Relaxed structures: I4/mmm Ca4Bi2O(001) on Pm-3m BaSnO3(100)

4 cells of Ca4Bi2O(001) on 5 of BaSnO3(100), with [100] along [012]; the film is strained by −2.4% and −2.4% in the plane and +1.4% along its normal. The learned potential PET-MAD placed the film on the substrate, for up to three pairs of terminations. DFT then relaxed up to 6 Å on each side of the interface, with the rest of the substrate held and the rest of the film rigid, and the same atoms of each slab alone.

The interface (25 Ba, 24 Bi, 48 Ca, 87 O and 25 Sn atoms), relaxed in r2SCAN+rVV10:
209
Lattice="4.1233 8.2465 0 -8.2465 4.1233 0 0 0 57.6" pbc="T T F"
O -2.065 2.06 7.102
O -6.188 6.183 7.102
O -2.065 6.183 7.102
O 2.059 6.183 7.102
O -2.065 10.307 7.102
Ba -8.245 4.122 7.226
Ba -4.122 4.122 7.226
Ba 0.001 4.122 7.226
Ba -4.122 8.245 7.226
Ba 0.001 8.245 7.226
Sn -2.063 2.059 9.141
Sn -6.186 6.183 9.141
Sn -2.063 6.183 9.141
Sn 2.061 6.183 9.141
Sn -2.063 10.306 9.141
O 0 2.06 9.162
O -6.184 4.122 9.162
O -2.061 4.122 9.162
O -4.123 6.183 9.162
O 0 6.183 9.162
O -6.184 8.245 9.162
O -2.061 8.245 9.162
O 2.062 8.245 9.162
O -4.123 10.307 9.162
O 0 10.307 9.162
O -2.063 2.062 11.212
Ba -4.126 4.12 11.241
Ba -0.003 4.12 11.241
O -6.186 6.185 11.212
O -2.063 6.185 11.212
O 2.061 6.185 11.212
Ba -4.126 8.244 11.241
Ba -0.002 8.244 11.241
Ba 4.121 8.244 11.241
O -2.063 10.309 11.212
O -4.123 2.062 13.275
Sn -2.062 2.062 13.275
O 0 2.062 13.275
O -6.185 4.123 13.275
O -2.062 4.123 13.275
O 2.062 4.123 13.275
Sn -6.185 6.185 13.275
O -4.123 6.185 13.275
Sn -2.062 6.185 13.275
O 0 6.185 13.275
Sn 2.062 6.185 13.275
O -2.062 8.247 13.275
O 2.062 8.246 13.275
O -4.123 10.308 13.275
Sn -2.062 10.308 13.275
Ba 0 0 15.336
O -2.062 2.062 15.336
Ba -4.123 4.123 15.336
Ba 0 4.123 15.336
O -6.185 6.185 15.336
O -2.062 6.185 15.336
O 2.062 6.185 15.336
Ba -4.123 8.246 15.336
Ba 0 8.246 15.336
O -2.062 10.308 15.336
O -4.123 2.062 17.398
Sn -2.062 2.062 17.398
O 0 2.062 17.398
O -6.185 4.123 17.398
O -2.062 4.123 17.398
O 2.062 4.123 17.398
Sn -6.185 6.185 17.398
O -4.123 6.185 17.398
Sn -2.062 6.185 17.398
O 0 6.185 17.398
Sn 2.062 6.185 17.398
O -2.062 8.247 17.398
O 2.062 8.246 17.398
O -4.123 10.308 17.398
Sn -2.062 10.308 17.398
Ba 0 0 19.46
O -2.062 2.062 19.46
Ba -4.123 4.123 19.46
Ba 0 4.123 19.46
O -6.185 6.185 19.46
O -2.062 6.185 19.46
O 2.062 6.185 19.46
Ba -4.123 8.246 19.46
Ba 0 8.246 19.46
O -2.062 10.308 19.46
O -4.125 2.071 21.51
Sn -2.068 2.074 21.538
O 2.059 4.121 21.542
Sn -6.198 6.18 21.537
Sn -2.058 6.196 21.523
Sn 2.067 6.184 21.537
O -2.079 8.245 21.51
Sn -2.065 10.307 21.496
O -0.011 2.056 21.578
O -6.199 4.122 21.563
O -2.042 4.139 21.553
O -4.126 6.169 21.554
O 0.004 6.209 21.556
O 2.066 8.251 21.579
O -4.125 10.316 21.557
Ba -4.1 4.149 23.514
Ba -4.167 8.214 23.521
Ba 0.027 8.239 23.517
O -2.005 10.236 23.533
Ba -0.046 0.033 23.58
O -2.146 2.099 23.644
Ba 0.008 4.147 23.575
O 2.071 6.149 23.649
O -6.187 6.221 23.636
O -2.064 6.234 23.645
O -6.031 4.102 25.497
Sn -2.08 10.345 25.521
O -0.067 2.302 25.586
O 1.894 8.256 25.597
O -4.062 10.103 25.597
Sn -6.299 6.133 25.74
Sn -2.031 6.217 25.718
Sn -2.066 2.058 25.762
O -2.15 4.169 25.788
O 0.032 6.121 25.792
O -4.141 6.244 25.813
Sn 2.137 6.204 25.758
O -6.185 8.208 25.846
O -1.988 8.31 25.84
O -0.073 10.333 25.863
Ca -4.166 4.236 27.12
Ca -4.128 8.188 27.142
Ca 0.089 8.253 27.161
Ca -0.001 4.128 27.338
Bi -6.773 5.385 28.68
Bi 2.405 6.132 28.721
Bi -1.93 6.581 28.836
Bi -2.591 2.299 28.862
Ca -5.248 3.962 31.208
Ca -0.065 9.096 31.219
Ca -2.194 4.846 31.325
Ca 0.828 6.037 31.343
Ca -6.239 7.124 31.274
Ca -3.171 8.039 31.317
Ca -4.23 11.149 31.262
Ca -1.012 1.826 31.384
O -2.154 10.13 31.543
O -0.079 3.938 31.652
O -4.23 5.997 31.68
O 1.968 8.057 31.708
Bi -3.183 2.902 33.579
Bi -7.306 4.963 33.579
Bi -1.121 7.025 33.579
Bi -5.244 9.087 33.579
Ca -0.092 3.931 33.983
Ca -4.215 5.992 33.983
Ca 1.97 8.054 33.983
Ca -2.153 10.115 33.983
Ca -3.185 2.9 36.819
Ca -7.309 4.961 36.819
Ca -1.124 7.023 36.819
Ca -5.247 9.085 36.819
Bi -0.093 3.932 37.225
Bi -4.216 5.993 37.225
Bi 1.969 8.055 37.225
Bi -2.155 10.117 37.225
Ca -1.123 1.87 39.576
O -3.185 2.902 39.576
Ca -5.246 3.932 39.576
O -7.309 4.963 39.576
Ca -2.154 4.962 39.577
Ca 0.939 5.993 39.576
Ca -6.278 7.023 39.577
O -1.124 7.025 39.576
Ca -3.184 8.055 39.576
O -5.247 9.086 39.576
Ca -0.093 9.085 39.577
Ca -4.216 11.146 39.577
Bi -0.09 3.933 41.929
Bi -4.213 5.994 41.929
Bi 1.971 8.056 41.929
Bi -2.152 10.118 41.929
Ca -3.184 2.9 42.334
Ca -7.307 4.961 42.334
Ca -1.122 7.023 42.334
Ca -5.246 9.085 42.334
Ca -0.093 3.931 45.169
Ca -4.216 5.992 45.169
Ca 1.969 8.054 45.169
Ca -2.155 10.116 45.169
Bi -3.185 2.901 45.576
Bi -7.309 4.963 45.576
Bi -1.124 7.024 45.576
Bi -5.247 9.086 45.576
Ca -1.125 1.869 47.927
Ca -5.248 3.93 47.927
Ca -2.158 4.962 47.928
Ca 0.936 5.992 47.927
Ca -6.281 7.023 47.928
Ca -3.187 8.053 47.927
Ca -0.096 9.085 47.928
Ca -4.219 11.146 47.928
O -0.094 3.931 48.002
O -4.218 5.992 48.002
O 1.968 8.054 48.002
O -2.156 10.116 48.002
Bi -3.187 2.903 50.34
Bi -7.311 4.964 50.34
Bi -1.126 7.026 50.34
Bi -5.249 9.088 50.34
Ca -0.095 3.932 50.506
Ca -4.218 5.994 50.506
Ca 1.967 8.056 50.506
Ca -2.156 10.117 50.506

The strained slab of I4/mmm Ca4Bi2O(001) alone (24 Bi, 48 Ca and 12 O atoms), relaxed in r2SCAN+rVV10:
84
Lattice="4.1233 8.2465 0 -8.2465 4.1233 0 0 0 35.84" pbc="T T F"
Ca -0.148 3.994 6.96
Ca -4.271 6.056 6.958
Ca 1.914 8.117 6.959
Ca -2.21 10.179 6.96
Bi -3.24 2.963 7.166
Bi -7.363 5.025 7.166
Bi -1.179 7.086 7.166
Bi -5.302 9.148 7.166
Ca -1.178 1.932 9.549
Ca -5.301 3.994 9.549
O -0.148 3.994 9.476
Ca -2.209 5.025 9.549
O -4.271 6.056 9.479
Ca 0.883 6.055 9.549
Ca -6.332 7.086 9.549
Ca -3.24 8.117 9.55
O 1.914 8.117 9.476
Ca -0.147 9.148 9.549
O -2.209 10.179 9.476
Ca -4.271 11.21 9.549
Bi -3.239 2.964 11.929
Bi -7.362 5.025 11.929
Bi -1.177 7.087 11.929
Bi -5.301 9.149 11.929
Ca -0.148 3.992 12.333
Ca -4.271 6.054 12.333
Ca 1.914 8.116 12.333
Ca -2.209 10.177 12.333
Ca -3.242 2.962 15.168
Ca -7.365 5.023 15.168
Ca -1.18 7.085 15.168
Ca -5.303 9.146 15.168
Bi -0.149 3.994 15.575
Bi -4.273 6.055 15.575
Bi 1.912 8.117 15.575
Bi -2.211 10.178 15.575
Ca -1.179 1.932 17.926
O -3.241 2.963 17.926
Ca -5.302 3.994 17.926
O -7.365 5.025 17.926
Ca -2.211 5.023 17.926
Ca 0.883 6.055 17.926
Ca -6.334 7.085 17.926
O -1.18 7.087 17.926
Ca -3.241 8.117 17.926
O -5.303 9.148 17.926
Ca -0.149 9.147 17.926
Ca -4.272 11.208 17.926
Bi -0.146 3.994 20.279
Bi -4.27 6.056 20.279
Bi 1.915 8.118 20.279
Bi -2.208 10.179 20.279
Ca -3.24 2.962 20.683
Ca -7.364 5.023 20.683
Ca -1.179 7.085 20.683
Ca -5.302 9.146 20.683
Ca -0.149 3.992 23.519
Ca -4.273 6.054 23.519
Ca 1.912 8.116 23.519
Ca -2.211 10.177 23.519
Bi -3.242 2.963 23.925
Bi -7.365 5.024 23.925
Bi -1.18 7.086 23.925
Bi -5.303 9.148 23.925
Ca -1.182 1.93 26.277
Ca -5.305 3.992 26.277
Ca -2.214 5.023 26.278
Ca 0.88 6.054 26.277
Ca -6.337 7.085 26.278
Ca -3.243 8.115 26.277
Ca -0.152 9.147 26.278
Ca -4.276 11.208 26.278
O -0.15 3.993 26.351
O -4.274 6.054 26.351
O 1.911 8.116 26.351
O -2.212 10.178 26.351
Bi -3.244 2.965 28.69
Bi -7.367 5.026 28.69
Bi -1.182 7.088 28.69
Bi -5.305 9.149 28.69
Ca -0.151 3.994 28.855
Ca -4.274 6.056 28.855
Ca 1.911 8.117 28.855
Ca -2.212 10.179 28.855

The interface (25 Ba, 24 Bi, 48 Ca, 87 O and 25 Sn atoms), relaxed in r2SCAN+rVV10:
209
Lattice="4.1233 8.2465 0 -8.2465 4.1233 0 0 0 57.6" pbc="T T F"
O -0.001 2.059 7.133
O -6.182 4.122 7.133
O -2.059 4.122 7.133
O -4.124 6.182 7.133
O -0.001 6.182 7.133
O -6.182 8.245 7.133
O -2.059 8.245 7.133
O 2.064 8.245 7.133
O -4.124 10.306 7.133
O -0.001 10.306 7.133
Sn -2.063 2.06 7.152
Sn -6.187 6.184 7.152
Sn -2.063 6.184 7.152
Sn 2.06 6.184 7.152
Sn -2.063 10.307 7.152
Ba -4.125 4.12 9.125
Ba -0.002 4.12 9.125
Ba -4.125 8.243 9.125
Ba -0.002 8.243 9.125
Ba 4.122 8.243 9.125
O -2.062 2.061 9.178
O -6.185 6.184 9.178
O -2.062 6.184 9.178
O 2.062 6.184 9.178
O -2.062 10.307 9.178
O -4.123 2.061 11.234
Sn -2.061 2.06 11.24
O 0.001 2.061 11.234
O -6.183 4.122 11.235
O -2.059 4.122 11.235
Sn -6.184 6.183 11.24
O -4.123 6.184 11.234
Sn -2.061 6.183 11.24
O 0.001 6.184 11.234
Sn 2.062 6.183 11.24
O -6.183 8.245 11.235
O -2.059 8.245 11.235
O 2.064 8.245 11.235
O -4.122 10.308 11.234
Sn -2.061 10.306 11.24
Ba 0 0 13.295
O -2.062 2.062 13.295
Ba -4.123 4.123 13.295
Ba 0 4.123 13.295
O -6.185 6.185 13.295
O -2.062 6.185 13.295
O 2.062 6.185 13.295
Ba -4.123 8.246 13.295
Ba 0 8.246 13.295
O -2.062 10.308 13.295
O -4.123 2.062 15.356
Sn -2.062 2.062 15.356
O 0 2.062 15.356
O -6.185 4.123 15.356
O -2.062 4.123 15.356
O 2.062 4.123 15.356
Sn -6.185 6.185 15.356
O -4.123 6.185 15.356
Sn -2.062 6.185 15.356
O 0 6.185 15.356
Sn 2.062 6.185 15.356
O -2.062 8.247 15.356
O 2.062 8.246 15.356
O -4.123 10.308 15.356
Sn -2.062 10.308 15.356
Ba 0 0 17.418
O -2.062 2.062 17.418
Ba -4.123 4.123 17.418
Ba 0 4.123 17.418
O -6.185 6.185 17.418
O -2.062 6.185 17.418
O 2.062 6.185 17.418
Ba -4.123 8.246 17.418
Ba 0 8.246 17.418
O -2.062 10.308 17.418
O -4.123 2.062 19.48
Sn -2.062 2.062 19.48
O 0 2.062 19.48
O -6.185 4.123 19.48
O -2.062 4.123 19.48
O 2.062 4.123 19.48
Sn -6.185 6.185 19.48
O -4.123 6.185 19.48
Sn -2.062 6.185 19.48
O 0 6.185 19.48
Sn 2.062 6.185 19.48
O -2.062 8.247 19.48
O 2.062 8.246 19.48
O -4.123 10.308 19.48
Sn -2.062 10.308 19.48
Ba -4.101 4.108 21.503
Ba -0.021 4.139 21.503
O -6.184 6.186 21.502
Ba 0.001 8.247 21.504
Ba 4.108 8.225 21.503
Ba -4.107 8.269 21.503
O -2.084 2.072 21.56
O -2.038 6.176 21.56
O 2.072 6.209 21.56
O -2.071 10.286 21.56
O -0.017 2.059 23.504
O -6.179 4.106 23.504
O 2.059 4.143 23.505
Sn -6.184 6.186 23.497
O -4.104 6.19 23.505
O -4.073 2.068 23.621
O -0.048 6.181 23.622
O 2.068 8.199 23.622
O -2.066 8.297 23.621
Sn -2.043 2.017 23.651
O -2.061 4.125 23.748
Sn -2.078 6.232 23.651
Sn 2.018 6.169 23.651
O -4.122 10.309 23.749
Sn -2.015 10.326 23.651
Ba -0.031 3.933 25.514
Ba -8.053 4.092 25.514
Ba -4.09 4.318 25.514
O -6.184 6.186 25.463
Ba 0.002 8.248 25.503
Ba -4.315 8.279 25.514
O -1.858 1.825 25.756
O 1.825 5.984 25.757
O -2.261 6.425 25.756
O -1.821 10.512 25.756
Ca -1.372 1.334 28.058
Ca -5.45 2.749 28.056
Ca 1.335 5.504 28.059
Ca -2.741 6.92 28.057
Bi -6.178 6.189 28.61
Bi -2.054 4.128 28.862
Bi -4.119 10.314 28.862
Bi 0.006 8.251 28.959
Ca 0.032 3.096 31.192
Ca -7.207 4.154 31.192
Ca -4.141 5.161 31.192
Ca -5.148 8.227 31.192
Ca -3.088 2.09 31.287
Ca -1.021 6.168 31.287
Ca 2.091 7.224 31.287
Ca -2.077 9.28 31.287
O -1.025 1.049 31.436
O -5.16 3.097 31.436
O 1.051 5.16 31.435
O -3.084 7.208 31.436
Bi -2.054 4.13 33.542
Bi -6.177 6.191 33.542
Bi 0.008 8.253 33.542
Bi -4.116 10.314 33.542
Ca -1.024 1.035 33.947
Ca -5.148 3.097 33.947
Ca 1.037 5.158 33.947
Ca -3.086 7.22 33.947
Ca -2.057 4.127 36.782
Ca -6.18 6.189 36.782
Ca 0.005 8.251 36.782
Ca -4.118 10.312 36.782
Bi -1.026 1.036 37.189
Bi -5.149 3.098 37.189
Bi 1.036 5.159 37.189
Bi -3.088 7.221 37.189
Ca -3.087 2.066 39.54
Ca 0.006 3.098 39.539
Ca -7.21 4.128 39.54
O -2.057 4.129 39.539
Ca -4.117 5.159 39.539
O -6.18 6.191 39.539
Ca -1.026 6.189 39.54
Ca 2.068 7.221 39.539
Ca -5.149 8.251 39.54
O 0.005 8.253 39.539
Ca -2.056 9.283 39.539
O -4.118 10.314 39.539
Bi -1.023 1.037 41.893
Bi -5.146 3.099 41.893
Bi 1.038 5.16 41.893
Bi -3.085 7.222 41.893
Ca -2.055 4.127 42.297
Ca -6.178 6.189 42.297
Ca 0.006 8.251 42.297
Ca -4.117 10.312 42.297
Ca -1.026 1.035 45.132
Ca -5.149 3.097 45.132
Ca 1.036 5.158 45.132
Ca -3.088 7.22 45.132
Bi -2.057 4.128 45.539
Bi -6.18 6.19 45.539
Bi 0.005 8.252 45.539
Bi -4.118 10.313 45.539
Ca -3.091 2.066 47.892
Ca 0.004 3.096 47.891
Ca -7.214 4.128 47.892
Ca -4.12 5.158 47.891
Ca -1.029 6.189 47.892
Ca 2.065 7.219 47.891
Ca -5.152 8.251 47.892
Ca -2.058 9.281 47.891
O -1.027 1.035 47.965
O -5.15 3.097 47.965
O 1.034 5.158 47.965
O -3.089 7.22 47.965
Bi -2.059 4.13 50.303
Bi -6.182 6.192 50.303
Bi 0.003 8.254 50.303
Bi -4.12 10.315 50.303
Ca -1.028 1.036 50.469
Ca -5.151 3.098 50.469
Ca 1.034 5.16 50.469
Ca -3.089 7.221 50.469
